Relaxed structures from a DFT study of N at the asymmetric 70° grain boundary (10 -6 -4 1)/(8 -6 -2 -9) in hcp Ru

They can include metastable forms and reference structures, such as a clean host or a free molecule. Learned potentials proposed many of the starting structures, and made any amorphous part.

A form of the boundary (N4Ru236), relaxed in r2SCAN:
240
Lattice="9.7382 0 0.0018 4.1066 10.3436 -0.0077 1.9868 -4.5735 32.3663" pbc="T T T"
Ru 10.28 10.178 0.021
Ru 6.542 8.139 0.302
Ru 3.915 8.479 0.267
Ru 9.912 6.449 0.529
Ru 2.801 6.113 0.561
Ru 8.794 4.074 0.811
Ru 6.173 4.415 0.782
Ru 2.441 2.376 1.03
Ru 5.059 2.037 1.081
Ru 8.42 0.344 1.294
Ru 1.316 0.002 1.362
Ru 8.788 8.668 1.6
Ru 11.408 8.32 1.657
Ru 7.667 6.288 1.915
Ru 5.039 6.63 1.886
Ru 3.932 4.25 2.14
Ru 11.053 4.594 2.099
Ru 9.937 2.205 2.389
Ru 7.306 2.539 2.394
Ru 6.17 0.182 2.725
Ru 3.55 0.522 2.683
Ru 6.537 8.501 2.975
Ru 3.922 8.83 2.953
Ru 9.917 6.82 3.233
Ru 12.516 6.486 3.258
Ru 8.809 4.41 3.447
Ru 6.191 4.757 3.472
Ru 2.436 2.724 3.717
Ru 5.052 2.391 3.767
Ru 8.423 0.687 3.942
Ru 1.326 0.33 4.046
Ru 8.782 9.013 4.299
Ru 11.386 8.699 4.355
Ru 5.051 6.978 4.521
Ru 7.65 6.662 4.558
Ru 3.948 4.619 4.761
Ru 11.041 4.936 4.781
Ru 9.941 2.568 4.987
Ru 7.322 2.883 5.078
Ru 6.16 0.541 5.447
Ru 3.561 0.86 5.399
Ru 6.684 8.798 5.778
Ru 13.75 9.016 5.756
Ru 9.866 7.224 5.947
Ru 8.784 4.856 5.987
Ru 12.372 6.838 5.962
Ru 6.169 5.301 6.23
Ru 5.035 2.901 6.289
Ru 2.355 3.031 6.429
Ru 8.518 0.822 6.469
Ru 1.36 0.6 6.693
Ru 4.689 -0.841 7.194
Ru 3.718 5.09 7.198
Ru 11.466 8.916 7.224
Ru 9.686 2.733 7.485
Ru 10.824 5.142 7.464
N 4.66 8.513 7.602
Ru 7.783 7.063 7.661
Ru 6.962 2.175 7.821
Ru 8.029 4.553 8.232
Ru 4.259 1.81 8.307
Ru 2.23 -1.183 8.413
Ru 5.191 6.787 8.497
Ru 5.536 4.174 8.647
Ru 1.715 1.526 8.929
Ru 12.215 6.502 9.043
Ru 2.798 3.827 9.145
N 4.943 -0.806 9.155
Ru 8.843 1.115 9.288
Ru 13.344 8.833 9.27
Ru 9.604 6.103 9.571
Ru 6.199 0.723 9.824
Ru 10.008 3.502 9.801
Ru 10.772 8.523 9.816
Ru 7.354 3.066 10.245
Ru 6.955 5.757 10.169
Ru 8.085 8.094 10.323
Ru 3.62 0.319 10.398
Ru 4.352 5.4 10.629
Ru 4.719 2.734 10.734
Ru 10.753 0.01 10.892
Ru 5.494 7.756 10.965
Ru 11.502 5.029 11.22
Ru 11.866 2.375 11.337
Ru 8.106 -0.362 11.459
Ru 12.596 7.412 11.481
Ru 9.238 1.993 11.803
Ru 8.848 4.656 11.763
Ru 5.484 -0.745 12.013
Ru 9.977 7.012 12.034
Ru 6.596 1.631 12.317
Ru 6.233 4.269 12.285
Ru 2.869 -1.095 12.528
Ru 7.357 6.657 12.575
Ru 3.618 3.899 12.826
Ru 3.996 1.27 12.87
Ru 9.98 -1.458 13.077
Ru 4.733 6.285 13.097
Ru 11.103 0.9 13.398
Ru 10.719 3.535 13.362
Ru 7.368 -1.826 13.603
Ru 11.85 5.913 13.655
Ru 8.485 0.532 13.933
Ru 8.101 3.152 13.88
Ru 8.849 8.146 14.148
Ru 9.231 5.546 14.194
Ru 5.485 2.787 14.425
Ru 5.865 0.169 14.466
Ru 6.605 5.171 14.724
Ru 6.225 7.788 14.682
Ru 3.239 -0.206 14.996
Ru 2.866 2.423 14.955
Ru 13.349 7.409 15.217
Ru 3.989 4.799 15.267
Ru 10.356 -0.563 15.538
Ru 9.98 2.05 15.493
Ru 11.101 4.437 15.802
Ru 10.724 7.048 15.757
Ru 7.36 1.685 16.034
Ru 7.735 -0.932 16.072
Ru 8.478 4.059 16.328
Ru 8.103 6.676 16.29
Ru 5.114 -1.305 16.605
Ru 4.736 1.307 16.56
Ru 5.482 6.307 16.824
Ru 5.857 3.694 16.869
Ru 2.489 -1.666 17.146
Ru 11.849 0.944 17.095
Ru 12.972 3.32 17.407
Ru 12.599 5.95 17.366
Ru 9.233 0.572 17.638
Ru 9.613 -2.044 17.68
Ru 10.352 2.956 17.937
Ru 9.973 5.575 17.896
Ru 6.988 -2.403 18.215
Ru 6.607 0.198 18.168
Ru 7.352 5.212 18.429
Ru 7.736 2.591 18.482
Ru 3.988 -0.169 18.707
Ru 8.47 7.57 18.759
Ru 5.119 2.209 19
Ru 4.734 4.844 18.964
Ru 11.105 -0.541 19.265
Ru 5.858 7.202 19.285
Ru 12.22 1.844 19.537
Ru 11.841 4.474 19.492
Ru 8.481 -0.913 19.788
Ru 12.969 6.838 19.834
Ru 9.241 4.113 20.045
Ru 9.604 1.474 20.077
Ru 5.86 -1.269 20.328
Ru 10.353 6.489 20.35
Ru 6.989 1.087 20.599
Ru 6.6 3.751 20.559
Ru 3.241 -1.668 20.881
Ru 7.732 6.105 20.903
Ru 3.972 3.369 21.025
Ru 4.335 0.715 21.142
Ru 10.344 -2.012 21.397
Ru 5.085 5.734 21.47
Ru 11.118 3.01 21.628
Ru 11.486 0.344 21.734
Ru 7.752 -2.35 22.039
Ru 12.217 5.425 21.964
Ru 8.484 2.678 22.117
Ru 8.882 -0.014 22.193
Ru 5.065 -2.78 22.547
Ru 9.638 5.021 22.539
Ru 5.83 2.242 22.561
Ru 6.233 -0.359 22.791
Ru 2.493 -3.089 23.093
Ru 6.995 4.629 23.075
Ru 13.04 1.916 23.217
N 10.895 6.55 23.207
Ru 3.623 -0.758 23.319
Ru 14.123 4.217 23.433
Ru 10.302 1.57 23.715
Ru 10.647 -1.043 23.865
Ru 13.608 6.927 23.949
Ru 7.809 1.191 24.13
Ru 11.579 3.933 24.055
Ru 8.876 3.569 24.541
Ru 8.055 -1.319 24.701
N 11.177 -2.769 24.76
Ru 5.014 0.602 24.898
Ru 6.151 3.011 24.877
Ru 4.371 -3.173 25.138
Ru 12.119 0.653 25.165
Ru 11.149 6.584 25.169
Ru 14.478 5.144 25.67
Ru 13.483 2.712 25.933
Ru 7.32 4.922 25.894
Ru 9.668 0.442 26.132
Ru 10.803 2.842 26.073
Ru 5.971 -1.48 26.415
Ru 3.466 -1.094 26.401
Ru 7.054 0.888 26.375
Ru 2.087 -3.272 26.606
Ru 9.153 -3.054 26.584
Ru 9.677 5.203 26.915
Ru 12.277 4.884 26.963
Ru 8.516 2.861 27.285
Ru 5.897 3.176 27.375
Ru 4.797 0.807 27.581
Ru 11.89 1.125 27.601
Ru 10.787 -1.234 27.841
Ru 8.187 -0.919 27.805
Ru 4.452 -2.955 28.007
Ru 7.055 -3.269 28.064
Ru 14.511 5.414 28.316
Ru 7.415 5.057 28.42
Ru 13.402 3.019 28.646
Ru 10.785 3.352 28.595
Ru 9.647 0.987 28.891
Ru 7.028 1.334 28.915
Ru 5.921 -1.076 29.13
Ru 3.321 -0.743 29.105
Ru 11.916 -3.087 29.409
Ru 9.301 -2.758 29.388
Ru 9.668 5.562 29.637
Ru 12.288 5.222 29.679
Ru 8.532 3.205 29.969
Ru 5.901 3.539 29.973
Ru 11.906 1.493 30.222
Ru 4.784 1.149 30.263
Ru 8.171 -0.545 30.447
Ru 10.798 -0.886 30.476
Ru 4.429 -2.577 30.705
Ru 7.05 -2.924 30.762
Ru 14.522 5.741 31
Ru 7.418 5.4 31.068
Ru 13.396 3.368 31.332
Ru 10.779 3.707 31.281
Ru 9.665 1.329 31.581
Ru 7.043 1.67 31.551
Ru 5.926 -0.705 31.833
Ru 13.036 -0.369 31.801
Ru 11.923 -2.735 32.095
Ru 9.296 -2.396 32.061
Ru 5.557 -4.434 32.341

A form of the boundary (N4Ru236), relaxed in r2SCAN:
240
Lattice="9.7382 0 -0.0061 4.1066 10.3436 -0.0043 0.633 -5.8539 32.3831" pbc="T T T"
Ru 10.286 10.171 0.029
Ru 3.917 8.479 0.248
Ru 6.546 8.138 0.295
Ru 9.913 6.446 0.525
Ru 2.798 6.107 0.563
Ru 8.797 4.075 0.822
Ru 6.176 4.412 0.778
Ru 2.436 2.383 1.044
Ru 5.057 2.042 1.089
Ru 8.427 0.341 1.32
Ru 1.315 0.007 1.353
Ru 11.407 8.317 1.634
Ru 8.79 8.652 1.598
Ru 7.669 6.278 1.909
Ru 5.044 6.619 1.854
Ru 11.043 4.594 2.132
Ru 3.93 4.258 2.162
Ru 9.927 2.218 2.421
Ru 7.304 2.56 2.387
Ru 3.565 0.517 2.649
Ru 6.178 0.182 2.699
Ru 3.915 8.829 2.907
Ru 6.543 8.487 2.976
Ru 9.915 6.807 3.212
Ru 12.534 6.46 3.253
Ru 8.797 4.431 3.524
Ru 6.169 4.774 3.484
Ru 5.062 2.394 3.745
Ru 2.449 2.74 3.712
Ru 1.327 0.347 4.005
Ru 8.428 0.689 3.994
Ru 11.4 8.667 4.343
Ru 8.782 9.009 4.302
Ru 7.671 6.649 4.589
Ru 5.05 6.971 4.551
Ru 11.039 4.959 4.832
Ru 3.907 4.629 4.864
Ru 9.936 2.554 5.052
Ru 7.312 2.903 5.085
Ru 3.566 0.869 5.336
Ru 6.182 0.535 5.385
Ru 13.673 9.16 5.564
Ru 6.563 8.82 5.674
Ru 12.484 6.841 5.934
Ru 9.879 7.159 5.957
Ru 6.196 5.116 6.111
Ru 8.78 4.809 6.17
Ru 5.07 2.77 6.387
Ru 2.44 3.073 6.4
Ru 1.33 0.717 6.603
Ru 8.452 1.027 6.658
Ru 4.676 -1.018 7.04
Ru 11.403 9.05 6.997
Ru 5.078 7.237 7.225
Ru 7.709 6.916 7.435
Ru 11.01 5.324 7.541
Ru 9.931 2.982 7.593
Ru 3.819 4.997 7.551
Ru 7.317 3.46 7.828
Ru 6.195 1.038 7.919
Ru 3.51 1.168 8.039
Ru 9.628 -0.938 8.099
Ru 2.436 -1.289 8.375
Ru 9.95 7.579 8.698
Ru 4.887 3.215 8.816
Ru 12.637 7.147 8.792
N 4.814 6.285 8.978
Ru 10.858 0.948 9.111
Ru 2.239 3.325 9.091
Ru 8.89 5.305 9.337
Ru 8.209 0.527 9.459
Ru 9.234 2.821 9.866
Ru 5.403 0.005 9.964
Ru 6.316 5.09 10.003
N 11.304 7.95 10.027
Ru 7.54 7.457 10.198
Ru 6.709 2.445 10.272
Ru 2.907 -0.222 10.55
Ru 3.662 4.704 10.686
Ru 4 2.045 10.786
Ru 10.023 -0.625 10.912
Ru 4.849 7.101 10.871
Ru 10.777 4.382 11.204
Ru 7.385 -0.977 11.417
Ru 11.187 1.752 11.421
Ru 11.89 6.737 11.466
Ru 8.127 4.021 11.767
Ru 8.537 1.332 11.884
Ru 9.279 6.35 11.99
Ru 4.789 -1.387 12.052
Ru 5.536 3.663 12.244
Ru 5.907 0.958 12.35
Ru 2.189 -1.744 12.506
Ru 6.665 6.045 12.493
Ru 2.955 3.292 12.828
Ru 3.314 0.636 12.969
Ru 9.296 -2.113 13.067
Ru 4.056 5.672 13.102
Ru 10.41 0.251 13.438
Ru 10.038 2.932 13.381
Ru 11.17 5.295 13.644
Ru 10.761 7.87 13.608
Ru 7.417 2.538 13.921
Ru 7.794 -0.105 13.969
Ru 8.149 7.507 14.138
Ru 8.542 4.933 14.167
Ru 4.807 2.164 14.435
Ru 5.187 -0.475 14.5
Ru 5.915 4.555 14.707
Ru 5.534 7.154 14.673
Ru 2.546 -0.838 15.018
Ru 2.162 1.795 14.986
Ru 12.66 6.79 15.223
Ru 3.299 4.179 15.272
Ru 9.283 1.414 15.515
Ru 9.668 -1.208 15.556
Ru 10.408 3.807 15.809
Ru 10.039 6.428 15.758
Ru 6.667 1.046 16.035
Ru 7.044 -1.568 16.09
Ru 7.79 3.438 16.348
Ru 7.414 6.052 16.292
Ru 4.419 -1.943 16.624
Ru 4.049 0.677 16.573
Ru 4.79 5.693 16.827
Ru 5.174 3.07 16.867
Ru 11.159 0.305 17.11
Ru 1.798 -2.306 17.159
Ru 12.296 2.689 17.397
Ru 11.912 5.323 17.365
Ru 8.924 -2.67 17.709
Ru 8.543 -0.071 17.676
Ru 9.65 2.321 17.948
Ru 9.271 4.959 17.883
Ru 6.309 -3.023 18.245
Ru 5.916 -0.448 18.215
Ru 6.663 4.589 18.413
Ru 7.04 1.946 18.462
Ru 3.288 -0.81 18.738
Ru 3.697 -3.385 18.775
Ru 4.048 4.233 18.944
Ru 4.419 1.552 19.001
Ru 10.402 -1.188 19.281
Ru 5.162 6.597 19.316
Ru 11.143 3.848 19.413
Ru 11.502 1.192 19.555
Ru 7.793 -1.561 19.889
Ru 12.268 6.228 19.877
Ru 8.551 3.526 20.033
Ru 8.922 0.821 20.138
Ru 9.669 5.871 20.33
Ru 5.179 -1.865 20.393
Ru 5.921 3.152 20.499
Ru 6.33 0.463 20.616
Ru 2.567 -2.253 20.917
Ru 3.27 2.732 20.962
Ru 7.073 5.461 20.965
Ru 3.681 0.102 21.179
Ru 9.608 -2.617 21.512
Ru 4.434 5.109 21.471
Ru 10.458 2.44 21.596
Ru 10.796 -0.219 21.697
Ru 11.551 4.706 21.833
Ru 7.749 2.039 22.11
Ru 6.918 -2.973 22.184
N 3.154 -3.465 22.355
Ru 8.142 -0.606 22.38
Ru 9.054 4.479 22.418
Ru 5.223 1.663 22.517
Ru 6.249 3.957 22.923
Ru 5.568 -0.821 23.045
Ru 12.219 1.16 23.292
Ru 3.6 3.536 23.272
N 9.644 -1.801 23.405
Ru 1.82 -2.662 23.59
Ru 9.57 1.269 23.566
Ru 4.508 -3.095 23.684
Ru 12.022 5.774 24.007
Ru 10.948 3.316 24.343
Ru 4.83 5.422 24.283
Ru 8.262 3.446 24.463
Ru 7.141 1.025 24.554
Ru 3.448 -0.84 24.842
Ru 10.638 -0.513 24.831
Ru 4.526 1.502 24.79
Ru 6.748 -2.432 24.947
Ru 9.38 -2.753 25.157
Ru 9.782 5.502 25.342
Ru 3.055 -4.566 25.386
Ru 6.006 3.457 25.725
Ru 13.127 3.767 25.779
Ru 12.017 1.411 25.983
Ru 9.388 1.714 25.995
Ru 5.678 -0.325 26.213
Ru 8.261 -0.631 26.271
Ru 4.579 -2.675 26.426
Ru 1.973 -2.357 26.449
Ru 7.895 -4.336 26.709
Ru 0.784 -4.676 26.818
Ru 10.891 3.615 27.046
Ru 8.275 3.949 26.998
Ru 7.146 1.582 27.298
Ru 4.521 1.93 27.33
Ru 10.55 -0.144 27.518
Ru 3.418 -0.475 27.55
Ru 9.408 -2.486 27.831
Ru 6.787 -2.165 27.794
Ru 3.057 -4.183 28.039
Ru 5.676 -4.525 28.081
Ru 6.03 3.796 28.388
Ru 13.131 4.138 28.377
Ru 9.396 2.091 28.637
Ru 12.009 1.744 28.67
Ru 8.289 -0.29 28.899
Ru 5.66 0.053 28.859
Ru 1.924 -1.976 29.129
Ru 4.543 -2.323 29.171
Ru 7.915 -4.003 29.407
Ru 10.543 -4.345 29.475
Ru 10.893 3.967 29.733
Ru 8.28 4.302 29.684
Ru 7.154 1.925 29.996
Ru 4.531 2.267 29.962
Ru 10.528 0.226 30.22
Ru 3.415 -0.11 30.251
Ru 9.413 -2.135 30.529
Ru 6.789 -1.793 30.474
Ru 3.051 -3.833 30.749
Ru 5.668 -4.168 30.784
Ru 13.142 4.477 31.029
Ru 6.031 4.143 31.063
Ru 12.021 2.101 31.339
Ru 9.401 2.443 31.293
Ru 8.282 0.072 31.605
Ru 5.66 0.409 31.56
Ru 11.66 -1.623 31.82
Ru 4.544 -1.962 31.857
Ru 10.54 -3.995 32.135
Ru 7.912 -3.654 32.087
Ru 4.172 -5.687 32.353
